Relaxed surfaces of TlSn2Br5 (P21/c)

Miller indices refer to the conventional cell with roughly a = 9.2 Å, b = 8.3 Å, c = 13.0 Å, beta = 90.1°. A slab's termination, or an adsorbate's site, needn't be the most stable one. Unless it was free, the lattice is the bulk crystal's, which may come from another functional.

A (010) slab (40 Br, 16 Sn and 8 Tl atoms), relaxed in r2SCAN+rVV10:
64
Lattice="9.1712 0 0 0.0016 12.9201 0 0 0 30.0922" pbc="T T F"
Br 4.212 7.535 7.096
Br 0.347 7.677 7.172
Br 7.116 3.548 7.286
Br 1.956 3.798 7.511
Br 7.199 12.79 8.131
Sn 6.644 6.523 8.368
Tl 4.571 10.681 8.361
Br 2.004 12.86 8.641
Sn 9.138 10.966 8.823
Sn 9.12 2.605 8.906
Sn 2.176 6.672 8.854
Tl 4.654 2.306 9.095
Br 6.86 8.831 9.99
Br 8.75 5.191 10.228
Br 4.948 5.434 10.246
Br 2.306 9.284 10.236
Br 4.981 11.889 11.381
Br 2.244 2.838 11.454
Br 8.786 11.731 11.464
Br 6.85 2.407 11.705
Tl 4.646 8.583 12.415
Sn 2.414 12.804 12.562
Br 2.014 6.393 12.68
Sn 0.158 4.327 12.866
Sn 9.097 8.601 13.143
Sn 6.781 0.094 13.284
Br 7.202 6.457 13.265
Tl 4.568 4.257 13.394
Br 2.212 10.488 14.208
Br 0.414 1.214 14.332
Br 6.986 10.005 14.43
Br 4.2 0.963 14.456
Br 4.201 7.423 15.636
Br 6.985 3.545 15.662
Br 0.415 7.674 15.761
Br 2.211 4.028 15.884
Tl 4.568 10.717 16.698
Sn 6.782 6.554 16.809
Br 7.203 12.917 16.827
Sn 9.096 2.141 16.949
Sn 0.159 10.787 17.226
Br 2.014 12.853 17.412
Sn 2.413 6.344 17.531
Tl 4.645 2.123 17.677
Br 6.851 8.867 18.387
Br 8.785 5.271 18.628
Br 2.245 9.298 18.638
Br 4.98 5.429 18.712
Br 4.949 11.894 19.847
Br 2.305 2.824 19.857
Br 8.751 11.651 19.864
Br 6.859 2.371 20.102
Tl 4.655 8.766 20.997
Sn 2.176 0.212 21.238
Sn 9.121 9.065 21.186
Sn 9.137 4.506 21.269
Br 2.003 6.4 21.451
Sn 6.643 0.063 21.724
Tl 4.571 4.221 21.731
Br 7.198 6.33 21.961
Br 1.957 10.258 22.581
Br 7.117 10.008 22.806
Br 0.346 1.217 22.921
Br 4.211 1.075 22.996

A (010) slab (40 Br, 16 Sn and 8 Tl atoms), relaxed in r2SCAN+rVV10:
64
Lattice="9.1712 0 0 0.0016 12.9201 0 0 0 32.6966" pbc="T T F"
Br 0.261 1.557 6.855
Br 6.585 3.746 8.51
Br 4.238 7.391 8.494
Br 2.531 3.953 8.842
Sn 9.067 2.144 9.3
Br 7.142 12.848 9.534
Sn 6.748 6.324 9.592
Tl 4.612 10.553 9.758
Br 2 12.88 10.069
Sn 0.034 10.9 10.283
Sn 2.577 6.144 10.392
Tl 4.708 2.054 10.519
Br 6.923 8.884 11.327
Br 8.762 5.191 11.395
Br 2.216 9.359 11.514
Br 5.039 5.487 11.6
Br 2.312 2.921 12.737
Br 4.977 11.954 12.722
Br 8.773 11.777 12.812
Br 6.827 2.458 13.065
Tl 4.647 8.697 13.715
Br 2.012 6.427 13.922
Sn 2.396 12.85 13.856
Sn 0.129 4.303 13.978
Sn 9.043 8.595 14.402
Br 7.172 6.478 14.539
Sn 6.757 0.193 14.673
Tl 4.491 4.272 14.834
Br 2.223 10.538 15.459
Br 0.416 1.282 15.65
Br 6.958 10.027 15.716
Br 4.184 1.004 15.801
Br 4.184 7.464 16.896
Br 6.957 3.566 16.981
Br 0.417 7.742 17.046
Br 2.222 4.078 17.238
Tl 4.492 10.732 17.863
Sn 6.758 6.653 18.023
Br 7.171 0.018 18.157
Sn 9.042 2.135 18.295
Sn 0.13 10.763 18.719
Sn 2.395 6.39 18.841
Br 2.013 12.887 18.775
Tl 4.647 2.237 18.982
Br 6.827 8.918 19.632
Br 8.772 5.317 19.885
Br 4.976 5.494 19.975
Br 2.313 9.381 19.959
Br 5.04 11.947 21.097
Br 2.215 2.899 21.183
Br 8.762 11.651 21.302
Br 6.922 2.424 21.37
Tl 4.709 8.514 22.177
Sn 2.578 12.604 22.305
Sn 0.033 4.44 22.414
Br 1.999 6.42 22.627
Tl 4.611 4.093 22.938
Sn 6.748 12.784 23.104
Br 7.142 6.388 23.163
Sn 9.068 8.604 23.397
Br 2.532 10.414 23.855
Br 4.237 0.931 24.203
Br 6.586 10.206 24.187
Br 0.262 8.017 25.842

A (111) slab (60 Br, 24 Sn and 12 Tl atoms), relaxed in r2SCAN+rVV10:
96
Lattice="12.4579 0 0 -6.7504 14.3333 0 0 0 32.1912" pbc="T T F"
Br 1.827 8.541 7.352
Br -2.191 9.376 7.5
Tl 5.311 13.317 8.622
Br 9.254 0.772 8.98
Sn 10.347 3.322 8.979
Br 4.434 3.353 9.048
Tl 2.1 5.734 8.964
Br 0.719 2.152 9.205
Br 7.843 4.629 9.166
Sn 0.52 9.913 9.152
Sn -3.46 7.998 9.356
Br 7.038 10.501 9.367
Br -1.132 6.329 9.46
Br 5.004 7.116 9.549
Br 2.978 11.428 9.684
Sn 5.789 0.729 9.91
Sn 5.716 4.858 10.957
Br 1.553 8.362 11.287
Br -0.411 12.685 11.3
Br 3.453 0.68 11.432
Br -2.176 9.336 11.413
Sn 4.201 9.47 11.536
Sn -4.137 11.669 11.526
Br 10.559 3.22 11.684
Br 5.849 13.198 11.698
Br 6.968 2.006 11.923
Sn 0.876 2.046 11.989
Br 2.035 4.583 12.065
Tl 2.576 13.817 12.057
Tl -0.912 6.413 12.701
Br 8.273 6.053 12.817
Br 6.932 9.901 13.123
Br 4.453 7.078 13.372
Br 3.201 10.899 13.785
Tl -0.118 10.629 13.946
Sn 4.835 0.633 14.466
Br -3.091 12.43 14.508
Tl 8.81 3.183 14.643
Br 11.175 0.712 14.696
Br 5.539 3.783 14.931
Sn 7.227 7.509 14.926
Br 0.782 13.788 14.918
Br 2.212 1.917 14.97
Sn 3.13 5.282 15.061
Br 1.185 7.696 15.096
Br -0.621 4.348 15.277
Br -2.645 8.677 15.254
Sn 5.63 12.297 15.418
Sn 0.078 2.036 16.773
Br 8.352 5.656 16.938
Br 6.329 9.985 16.914
Br 4.522 6.638 17.095
Sn 2.578 9.051 17.13
Br 3.496 12.416 17.222
Br 4.925 0.545 17.273
Sn -1.519 6.824 17.265
Br 0.169 10.55 17.26
Tl -3.103 11.151 17.548
Br -5.467 13.622 17.495
Br 8.799 1.904 17.683
Sn 0.873 13.7 17.725
Tl 5.825 3.704 18.245
Br 2.506 3.434 18.406
Br 1.255 7.255 18.82
Br -1.224 4.432 19.068
Br -2.565 8.28 19.374
Tl 6.619 7.92 19.49
Tl 3.131 0.517 20.134
Br 3.673 9.75 20.126
Sn 4.832 12.287 20.203
Br -1.26 12.327 20.268
Br -0.141 1.135 20.494
Br -4.852 11.113 20.507
Sn 9.845 2.664 20.666
Sn 1.506 4.863 20.655
Br 7.884 4.998 20.778
Br 2.255 13.654 20.759
Br 6.119 1.648 20.891
Br 4.155 5.971 20.905
Sn -0.008 9.475 21.234
Sn -0.082 13.604 22.281
Br 2.73 2.906 22.507
Br 0.703 7.218 22.642
Br 6.839 8.004 22.731
Br -1.331 3.832 22.824
Sn 9.167 6.335 22.835
Sn 5.188 4.42 23.04
Br -2.135 9.704 23.025
Br 4.989 12.182 22.986
Br 1.273 10.98 23.143
Tl 3.608 8.599 23.228
Sn -4.64 11.012 23.212
Br -3.547 13.562 23.211
Tl 0.397 1.016 23.569
Br 7.898 4.957 24.691
Br 3.881 5.793 24.84

A (11-1) slab (60 Br, 24 Sn and 12 Tl atoms), relaxed in r2SCAN+rVV10:
96
Lattice="12.4579 0 0 6.7528 14.3342 0 0 0 29.9861" pbc="T T F"
Br 2.142 0.132 7.154
Tl 16.159 10.67 7.327
Br 11.084 4.868 7.642
Br 4.056 7.151 7.626
Br 7.048 10.38 7.657
Br 13.266 9.393 7.823
Tl 5.736 3.888 7.947
Sn 11.474 13.443 7.985
Br 17.735 13.557 8.014
Br 7.791 6.617 8.181
Br 2.503 3.738 8.468
Sn 12.935 1.826 8.557
Sn 13.636 6.716 8.568
Sn 9.28 8.947 8.596
Br 8.7 2.369 8.933
Br 14.174 12.915 9.128
Br 4.846 1.155 9.712
Br 10.387 11.798 9.807
Sn 6.488 12.133 9.933
Sn 9.741 4.907 9.953
Sn 5.299 7.481 10.176
Br 11.369 7.507 10.37
Br 16.727 10.423 10.418
Br 1.307 0.629 10.853
Br 5.88 4.743 10.884
Sn 7.72 0.721 11.027
Br 14.994 6.993 11.016
Br 8.06 9.096 10.988
Tl 13.33 10.313 10.971
Br 12.194 3.977 11.201
Br 16.996 13.949 11.607
Tl 3.003 3.437 11.741
Br 8.903 2.967 12.841
Tl 10.396 13.465 12.786
Br 5.419 7.757 13.297
Br 10.871 9.957 13.312
Br 13.7 12.939 13.307
Sn 11.571 1.847 13.393
Tl 12.534 6.588 13.422
Br 7.532 12.136 13.423
Br 5.406 1.946 13.545
Br 9.238 6.485 13.899
Br 14.606 9.399 13.953
Sn 8.066 9.459 14.146
Sn 7.115 4.745 14.239
Sn 16.245 11.921 14.311
Br 3.066 5.221 14.539
Br 1.837 1.439 14.641
Br 11.666 3.938 15.345
Br 10.438 0.156 15.447
Sn 6.389 0.631 15.747
Sn 4.011 7.79 15.675
Sn 12.19 10.252 15.84
Br 5.65 10.312 16.033
Br 11.018 13.225 16.087
Br 8.097 3.43 16.441
Sn 1.932 3.53 16.593
Br 12.724 7.575 16.563
Tl 7.722 13.123 16.564
Br 6.556 6.772 16.679
Br 9.385 9.754 16.674
Br 14.837 11.953 16.689
Br 4.6 2.409 17.146
Tl 9.86 6.246 17.201
Tl 10.5 1.94 18.245
Br 3.26 5.762 18.379
Br 1.309 1.4 18.785
Sn 5.783 4.656 18.959
Tl 6.926 9.398 19.015
Br 12.196 10.615 18.998
Br 17.72 12.718 18.97
Br 7.623 0.634 19.102
Br 12.197 4.747 19.133
Br 15.987 9.288 19.568
Br 8.887 12.204 19.616
Sn 14.957 12.229 19.81
Sn 3.762 0.469 20.033
Sn 13.768 7.578 20.053
Br 9.869 7.912 20.179
Br 8.657 4.222 20.274
Br 6.082 6.796 20.859
Br 4.803 3.007 21.053
Sn 13.026 3.551 21.429
Sn 10.976 10.764 21.39
Sn 6.62 12.995 21.418
Br 11 1.638 21.518
Br 12.465 13.094 21.805
Tl 7.767 1.489 22.039
Br 14.979 6.153 21.972
Sn 8.782 6.268 22.001
Br 6.99 10.318 22.163
Br 2.419 0.509 22.344
Br 13.208 9.331 22.329
Br 16.2 12.56 22.36
Tl 16.555 9.04 22.659
Br 11.362 5.244 22.832

A (110) slab (40 Br, 16 Sn and 8 Tl atoms), relaxed in r2SCAN+rVV10 with the first 26 atoms held:
64
Lattice="12.9201 0 0 -0.0012 12.4579 0 0 0 26.6293" pbc="T T F"
Br 4.049 4.243 10.811
Br 5.202 7.996 10.957
Br 1.002 1.843 11.066
Br 12.889 5.471 11.789
Br 7.462 2.635 11.928
Br 11.662 8.966 12.012
Sn 0.12 11.634 11.976
Sn 6.338 5.248 12.121
Br 6.489 11.285 12.171
Br 9.355 6.14 12.837
Tl 10.72 3.104 12.923
Br 10.023 12.273 12.926
Sn 4.315 9.377 13.222
Sn 8.603 9.833 13.407
Tl 2.199 3.647 13.707
Br 2.895 6.937 13.703
Br 3.564 0.611 13.792
Sn 6.581 1.504 14.508
Br 6.429 7.925 14.458
Br 1.256 10.244 14.617
Br 5.457 4.117 14.702
Sn 12.798 7.575 14.653
Br 0.03 1.28 14.84
Br 11.917 4.909 15.563
Br 7.716 11.214 15.672
Br 8.87 2.509 15.818
Sn 8.651 3.778 7.642
Br 3.676 7.455 7.586
Br 2.768 1.014 7.735
Tl 2.062 10.288 7.78
Br 6.852 1.942 8.01
Br 1.31 4.543 8.141
Sn 0.327 1.897 8.419
Sn 6.296 8.484 8.437
Br 5.461 10.989 8.366
Br 12.867 7.936 8.594
Br 7.495 5.509 9.319
Br 12.057 11.66 9.313
Br 10.357 3.05 9.589
Sn 2.066 6.549 9.818
Tl 8.744 12.357 9.94
Br 8.724 9.124 9.992
Tl 4.449 0.988 10.482
Sn 10.759 6.883 10.454
Br 2.448 10.455 10.898
Br 10.47 8.755 15.732
Tl 8.47 5.764 16.147
Sn 2.159 12.326 16.176
Br 4.193 10.085 16.637
Tl 4.173 6.852 16.69
Sn 10.853 0.203 16.811
Br 2.562 3.701 17.041
Br 5.424 1.243 17.311
Br 0.86 7.55 17.316
Br 0.051 11.274 18.035
Sn 12.592 4.854 18.211
Sn 6.622 10.725 18.192
Br 7.456 8.221 18.263
Br 11.609 2.208 18.489
Br 6.067 4.809 18.619
Tl 10.856 8.922 18.849
Br 10.151 5.738 18.895
Sn 4.268 2.974 18.988
Br 9.242 11.755 19.043

A (102) slab (60 Br, 24 Sn and 12 Tl atoms), relaxed in r2SCAN+rVV10:
96
Lattice="8.4314 0 0 0 22.4346 0 0 0 29.0586" pbc="T T F"
Br 5.579 2.935 7.351
Br 7.069 14.153 7.351
Br 2.673 0.318 7.621
Br 2.9 7.995 7.606
Sn 0.449 9.078 7.588
Br 1.543 11.535 7.621
Br 1.315 19.212 7.606
Sn 3.766 20.295 7.588
Sn 4.93 5.45 8.108
Br 8.094 5.83 8.059
Sn 7.718 16.667 8.108
Br 4.553 17.048 8.059
Tl 0.245 2.476 8.436
Tl 3.97 13.693 8.436
Br 5.593 10.843 8.619
Br 7.054 22.061 8.619
Br 3.001 4.415 9.809
Br 1.215 15.632 9.809
Tl 4.614 1.321 10.014
Tl 8.033 12.539 10.014
Br 0.385 9.138 10.301
Br 3.831 20.356 10.301
Sn 3.919 9.605 10.36
Sn 0.296 20.823 10.36
Br 5.667 7.046 10.492
Br 6.98 18.264 10.492
Sn 8.312 6.081 10.835
Sn 4.335 17.298 10.835
Br 6.93 3.623 10.934
Br 5.717 14.841 10.934
Br 1.459 0.899 11.27
Br 2.757 12.116 11.27
Br 5.719 10.252 12.479
Br 6.928 21.47 12.479
Sn 3.984 5.113 12.886
Br 2.716 7.616 12.891
Sn 0.231 16.331 12.886
Br 1.5 18.833 12.891
Br 1.402 4.101 13.23
Br 2.814 15.318 13.23
Sn 8.031 1.653 13.293
Sn 4.616 12.87 13.293
Br 4.515 2.043 13.398
Br 8.133 13.261 13.398
Tl 0.468 9.978 13.723
Tl 3.747 21.195 13.723
Br 7.178 6.963 13.847
Br 5.469 18.18 13.847
Br 1.254 0.477 15.212
Br 2.962 11.694 15.212
Tl 4.684 8.679 15.336
Tl 7.963 19.896 15.336
Br 3.917 5.396 15.661
Br 0.299 16.613 15.661
Br 7.029 3.339 15.829
Sn 0.401 5.787 15.765
Br 5.618 14.556 15.829
Sn 3.815 17.004 15.765
Sn 4.447 2.326 16.173
Br 6.932 11.041 16.168
Sn 8.2 13.543 16.173
Br 5.715 22.258 16.168
Br 1.504 8.404 16.579
Br 2.712 19.622 16.579
Br 6.973 6.541 17.788
Br 5.674 17.758 17.788
Br 1.502 3.816 18.124
Br 2.714 15.033 18.124
Sn 0.119 1.359 18.223
Sn 4.097 12.576 18.223
Br 2.764 0.393 18.567
Br 1.452 11.61 18.567
Sn 8.135 9.051 18.699
Sn 4.512 20.269 18.699
Br 4.601 9.518 18.758
Br 8.046 20.736 18.758
Tl 3.818 6.118 19.044
Tl 0.398 17.335 19.044
Br 5.43 3.025 19.25
Br 7.217 14.242 19.25
Br 1.377 7.813 20.439
Br 2.838 19.031 20.439
Tl 8.186 4.964 20.622
Tl 4.461 16.181 20.622
Br 0.337 1.609 20.999
Sn 3.502 1.99 20.951
Br 3.879 12.826 20.999
Sn 0.714 13.207 20.951
Br 5.759 7.122 21.438
Br 6.889 18.339 21.438
Sn 4.665 9.579 21.471
Br 7.116 10.662 21.452
Sn 7.982 20.796 21.471
Br 5.531 21.879 21.452
Br 2.853 4.504 21.707
Br 1.363 15.721 21.707

A (011) slab (40 Br, 16 Sn and 8 Tl atoms), relaxed in r2SCAN+rVV10 with the first 24 atoms held:
64
Lattice="9.1712 0 0 0.0016 15.4278 0 0 0 28.3462" pbc="T T F"
Sn 2.4 2.415 11.324
Sn 6.772 10.332 11.457
Br 6.918 5.009 11.981
Br 2.228 5.559 12.026
Sn 2.401 9.704 11.975
Sn 6.771 2.193 12.107
Br 8.761 8.205 12.194
Br 4.98 8.346 12.443
Br 4.192 2.311 13.539
Br 0.411 2.596 13.568
Tl 4.522 13.844 13.649
Sn 0.106 6.04 13.889
Br 6.919 11.35 14.085
Sn 0.107 13.511 14.261
Tl 4.521 5.614 14.44
Br 2.229 11.612 14.571
Br 7.161 0.187 15.015
Br 2.011 7.85 14.982
Br 7.161 7.578 15.51
Br 2.012 15.241 15.477
Br 6.944 3.816 15.922
Tl 4.652 9.814 16.052
Sn 9.066 1.917 16.232
Br 2.254 4.078 16.407
Sn 0.277 2.782 7.24
Br 2.281 1.107 7.644
Br 7.003 4.945 7.743
Br 1.982 12.621 7.784
Br 1.737 4.923 7.945
Tl 4.27 10.531 7.921
Br 7.105 12.322 8.268
Br 6.825 8.346 8.97
Tl 4.558 14.577 9.11
Sn 0.004 13.789 9.287
Br 2.291 8.584 9.408
Sn 8.5 6.212 9.552
Tl 4.447 6.059 9.692
Br 8.721 2.287 9.83
Br 4.986 2.453 9.922
Br 4.176 11.72 10.956
Br 0.393 11.828 11.198
Br 6.82 14.644 11.421
Br 2.303 15.068 11.471
Sn 9.154 9.255 16.683
Tl 4.689 1.528 16.785
Br 8.82 12.761 16.917
Br 5.026 13.143 16.946
Br 4.174 7.038 17.946
Br 2.288 10.422 18.449
Br 0.413 7.265 18.495
Br 6.794 9.93 18.573
Sn 2.38 13.201 18.629
Br 7.267 0.413 18.777
Sn 6.85 5.592 18.771
Sn 2.526 5.036 18.935
Sn 6.759 12.815 19.019
Br 2.092 1.064 19.135
Br 4.928 3.55 19.355
Br 8.774 3.691 19.702
Tl 4.498 9.034 20.527
Br 4.289 12.758 20.642
Sn 9.121 0.891 20.691
Br 0.473 13.43 20.762
Br 6.429 6.635 21.208

A (100) slab (40 Br, 16 Sn and 8 Tl atoms), relaxed in r2SCAN+rVV10:
64
Lattice="8.4314 0 0 0 12.9201 0 0 0 32.6117" pbc="T T F"
Br 2.804 1.01 7.36
Br 1.412 7.47 7.36
Tl 3.405 4.358 7.537
Tl 0.81 10.819 7.537
Sn 4.527 0.302 9.288
Sn 8.12 6.762 9.288
Br 5.667 2.935 9.37
Br 6.981 9.395 9.37
Br 8.143 0.013 9.703
Br 4.504 6.473 9.703
Br 1.384 4.158 9.808
Br 2.831 10.618 9.808
Br 2.883 1.221 11.306
Br 1.333 7.681 11.306
Sn 0.178 2.392 11.728
Sn 4.355 4.502 11.674
Sn 4.038 8.852 11.728
Sn 8.292 10.962 11.674
Br 7.039 5.179 12.114
Br 5.608 11.639 12.114
Br 0.305 0.041 13.707
Br 3.91 6.501 13.707
Br 1.541 3.532 13.9
Br 2.675 9.992 13.9
Br 5.474 2.397 14.024
Br 7.173 8.857 14.024
Sn 3.864 0.137 14.129
Sn 0.352 6.597 14.129
Br 6.912 5.426 15.921
Br 5.735 11.887 15.921
Tl 7.958 2.157 16.256
Tl 4.689 8.617 16.256
Tl 3.743 4.301 16.355
Tl 0.473 10.762 16.355
Br 2.697 1.032 16.691
Br 1.519 7.492 16.691
Sn 8.08 6.322 18.483
Sn 4.567 12.782 18.483
Br 1.258 4.062 18.587
Br 2.957 10.522 18.587
Br 5.756 2.927 18.712
Br 6.891 9.387 18.712
Br 4.521 6.418 18.905
Br 8.126 12.878 18.905
Br 2.823 1.28 20.497
Br 1.393 7.74 20.497
Sn 0.14 1.957 20.938
Sn 4.394 4.067 20.884
Sn 4.076 8.417 20.938
Sn 8.253 10.527 20.884
Br 7.099 5.238 21.306
Br 5.549 11.698 21.306
Br 5.6 2.301 22.804
Br 7.047 8.761 22.804
Br 3.927 6.446 22.909
Br 0.289 12.906 22.909
Br 1.451 3.524 23.242
Br 2.765 9.984 23.242
Sn 0.311 6.157 23.324
Sn 3.905 12.617 23.324
Tl 7.621 2.1 25.074
Tl 5.026 8.56 25.074
Br 7.02 5.449 25.252
Br 5.628 11.909 25.252

A (101) slab (40 Br, 16 Sn and 8 Tl atoms), relaxed in r2SCAN+rVV10:
64
Lattice="8.4314 0 0 0 15.8433 0 0 0 32.2137" pbc="T T F"
Br 5.249 14.534 7.442
Sn 4.151 12.35 8.516
Br 4.161 4.154 8.957
Br 1.241 6.528 9.178
Tl 7.686 14.953 9.341
Sn 3.818 7.089 9.375
Br 2.556 13.81 10.159
Br 2.954 9.769 10.263
Br 6.038 12.296 10.456
Br 5.767 1.053 10.804
Br 7.09 8.654 10.983
Br 7.198 4.472 11.231
Sn 4.619 3.522 11.536
Tl 0.598 11.33 11.845
Br 3.888 6.551 12.04
Sn 0.28 6.775 12.049
Sn 4.475 14.522 12.459
Br 8.136 14.614 12.592
Br 2.755 0.843 12.941
Tl 4.711 9.707 12.872
Sn 0.073 1.927 13.312
Br 2.857 12.718 13.94
Br 1.508 4.179 14.018
Br 1.544 8.978 13.988
Br 6.97 6.847 14.477
Br 6.943 11.599 14.495
Br 5.688 3.267 14.721
Br 5.612 15.083 15.164
Sn 8.247 13.914 15.298
Tl 3.835 6.112 15.488
Br 0.338 1.178 15.887
Sn 8.13 8.967 16.028
Sn 3.914 1.609 16.185
Br 4.553 9.398 16.327
Tl 8.051 4.464 16.726
Sn 4.031 12.505 16.916
Br 1.396 11.336 17.049
Br 1.472 7.309 17.492
Br 2.755 3.728 17.737
Br 2.727 14.82 17.719
Br 5.76 1.598 18.225
Br 5.724 6.397 18.196
Br 7.072 13.701 18.273
Sn 4.289 8.648 18.902
Tl 0.496 0.869 19.342
Br 6.97 9.733 19.272
Br 3.92 11.805 19.622
Sn 0.26 11.897 19.755
Sn 4.496 3.801 20.165
Br 8.103 4.024 20.173
Tl 4.813 15.089 20.369
Sn 0.403 7.053 20.678
Br 2.982 6.103 20.983
Br 2.874 1.921 21.231
Br 1.551 9.522 21.41
Br 1.823 14.123 21.757
Br 7.17 0.806 21.95
Br 6.772 12.609 22.054
Sn 8.034 3.486 22.838
Tl 3.47 11.466 22.873
Br 5.457 4.048 23.036
Br 8.377 6.422 23.257
Sn 8.367 14.069 23.697
Br 1.033 11.885 24.771

A (10-2) slab (60 Br, 24 Sn and 12 Tl atoms), relaxed in r2SCAN+rVV10 with the first 32 atoms held:
96
Lattice="8.4314 0 0 0 22.4373 0 0 0 28.6617" pbc="T T F"
Br 1.391 4.78 12.481
Br 2.825 15.999 12.481
Tl 0.473 9.87 12.571
Tl 3.743 21.089 12.571
Br 6.912 7.209 12.775
Br 5.735 18.428 12.775
Br 3.92 2.094 12.873
Br 0.295 13.313 12.873
Sn 0.388 1.828 13.171
Sn 3.827 13.047 13.171
Br 5.738 10.934 13.285
Br 6.909 22.153 13.285
Sn 3.993 4.869 13.503
Sn 0.222 16.088 13.503
Br 2.959 7.895 13.703
Br 1.256 19.114 13.703
Br 7.175 3.267 14.958
Br 5.472 14.486 14.958
Sn 8.209 6.293 15.158
Sn 4.438 17.511 15.158
Br 1.523 0.227 15.377
Br 2.693 11.446 15.377
Sn 4.604 9.333 15.49
Sn 8.043 20.552 15.49
Br 8.136 9.067 15.789
Br 4.511 20.286 15.789
Br 2.696 3.953 15.887
Br 1.52 15.171 15.887
Tl 4.688 1.292 16.091
Tl 7.959 12.51 16.091
Br 5.607 6.381 16.181
Br 7.04 17.6 16.181
Br 2.877 1.063 7.084
Br 1.339 12.282 7.084
Br 5.78 3.521 7.51
Tl 3.838 6.06 7.501
Br 3.859 9.456 7.534
Br 6.867 14.739 7.51
Tl 0.377 17.279 7.501
Br 0.356 20.675 7.534
Br 6.942 7.168 7.938
Br 5.705 18.387 7.938
Sn 0.421 9.213 8.013
Sn 3.795 20.432 8.013
Sn 0.426 0.926 8.14
Sn 3.79 12.145 8.14
Br 1.423 4.083 8.569
Br 2.792 15.301 8.569
Sn 4.407 2.617 9.654
Br 7.259 10.679 9.653
Sn 8.241 13.836 9.654
Br 5.388 21.897 9.653
Br 1.495 7.758 10.085
Br 2.72 18.976 10.085
Sn 8.01 5.386 10.16
Sn 4.637 16.604 10.16
Br 1.513 0.224 10.548
Br 4.539 5.388 10.488
Br 2.703 11.442 10.548
Br 8.108 16.607 10.488
Tl 4.727 8.768 10.773
Tl 7.92 19.986 10.773
Br 7.039 2.619 10.877
Br 5.608 13.837 10.877
Br 2.824 8.543 17.785
Br 1.392 19.762 17.785
Tl 0.511 2.394 17.888
Tl 3.705 13.613 17.888
Br 5.729 10.938 18.114
Br 6.918 22.157 18.114
Br 0.324 5.773 18.173
Br 3.892 16.992 18.173
Sn 3.795 5.776 18.501
Sn 0.421 16.995 18.501
Br 5.711 3.404 18.576
Br 6.936 14.623 18.576
Br 3.043 0.483 19.009
Sn 0.191 8.544 19.007
Br 1.172 11.702 19.009
Sn 4.025 19.763 19.007
Br 5.639 7.079 20.093
Br 7.008 18.298 20.093
Sn 4.642 10.235 20.521
Sn 8.006 21.454 20.521
Sn 4.637 1.948 20.649
Sn 8.01 13.167 20.649
Br 2.727 3.993 20.723
Br 1.489 15.212 20.723
Br 8.075 1.705 21.128
Br 4.572 12.924 21.128
Tl 8.054 5.102 21.16
Br 1.564 7.641 21.151
Tl 4.593 16.321 21.16
Br 2.651 18.86 21.151
Br 7.093 10.099 21.578
Br 5.554 21.317 21.578

A (10-1) slab (40 Br, 16 Sn and 8 Tl atoms), relaxed in r2SCAN+rVV10 with the first 27 atoms held:
64
Lattice="8.4314 0 0 0 15.8452 0 0 0 30.9281" pbc="T T F"
Sn 8.043 6.558 12.511
Sn 3.827 14.555 12.826
Br 4.511 6.407 12.881
Sn 4.438 3.581 13.211
Tl 0.473 11.359 13.318
Br 5.738 12.601 13.637
Br 5.472 0.661 14.031
Br 7.04 4.005 14.146
Br 6.912 8.918 14.398
Br 1.52 1.617 14.678
Br 1.391 6.531 14.93
Br 2.959 9.875 15.045
Br 2.693 13.781 15.439
Tl 7.959 15.022 15.758
Sn 3.993 6.955 15.865
Br 3.92 4.129 16.195
Sn 4.604 11.826 16.25
Sn 0.388 3.978 16.565
Br 8.136 11.675 16.62
Sn 8.209 8.849 16.95
Tl 3.743 0.782 17.057
Br 6.909 2.023 17.376
Br 7.175 5.929 17.77
Br 5.607 9.273 17.885
Br 5.735 14.186 18.137
Br 2.696 6.885 18.417
Br 1.256 15.142 18.784
Br 1.471 6.969 7.784
Tl 7.989 4.256 8.589
Br 8.366 1.144 9.103
Sn 0.489 9.194 9.115
Tl 3.82 6.091 9.83
Br 6.809 7.61 9.818
Sn 7.995 14.046 9.816
Br 5.505 14.763 10.29
Br 7.192 11.318 10.489
Br 5.785 3.698 10.683
Br 2.664 12.124 11.099
Br 2.9 1.344 11.208
Br 1.29 4.645 11.249
Br 1.584 8.471 11.532
Sn 0.348 1.701 11.932
Tl 4.659 9.994 12.059
Br 0.244 14.661 12.397
Br 2.806 11.786 18.615
Br 1.511 3.191 19.205
Sn 8.14 12.907 19.277
Tl 4.77 4.394 19.466
Br 0.35 9.469 19.961
Sn 3.253 9.398 20.104
Sn 7.958 1.545 20.287
Br 4.474 1.129 20.486
Tl 0.382 6.201 20.737
Br 5.616 7.261 21.115
Sn 4.447 13.747 21.084
Br 7.074 14.312 21.663
Br 6.983 3.697 21.754
Br 5.009 11.168 21.762
Br 2.995 4.591 22.319
Br 1.247 1.103 22.624
Br 2.383 8.252 22.886
Sn 3.847 1.503 23.072
Sn 4.412 6.599 23.385
Br 4.007 14.637 23.716

A (001) slab (20 Br, 8 Sn and 4 Tl atoms), relaxed in r2SCAN+rVV10:
32
Lattice="9.1712 0 0 0 8.4314 0 0 0 27.2595" pbc="T T F"
Br 7.038 0.434 7.126
Sn 6.809 3.461 7.389
Br 0.364 2.81 8.339
Br 4.361 2.842 8.261
Sn 8.858 0.309 9.212
Br 6.93 5.412 9.366
Tl 4.604 8.11 9.433
Br 2.227 5.809 10.018
Br 7.004 1.518 10.767
Br 2.251 1.355 11.208
Tl 4.522 3.883 11.383
Sn 0.274 4.514 11.445
Br 8.729 7.075 12.321
Br 4.999 6.984 12.561
Sn 2.373 8.075 13.389
Br 2.035 4.543 13.589
Br 7.134 3.888 13.67
Sn 6.796 0.356 13.871
Br 4.171 1.448 14.699
Br 0.441 1.356 14.939
Sn 8.896 3.917 15.815
Tl 4.648 4.549 15.876
Br 6.918 7.076 16.052
Br 2.165 6.913 16.492
Br 6.942 2.623 17.241
Tl 4.565 0.321 17.826
Br 2.239 3.02 17.894
Sn 0.312 8.123 18.047
Br 8.806 5.621 18.92
Br 4.808 5.589 18.999
Sn 2.361 4.971 19.87
Br 2.132 7.997 20.134
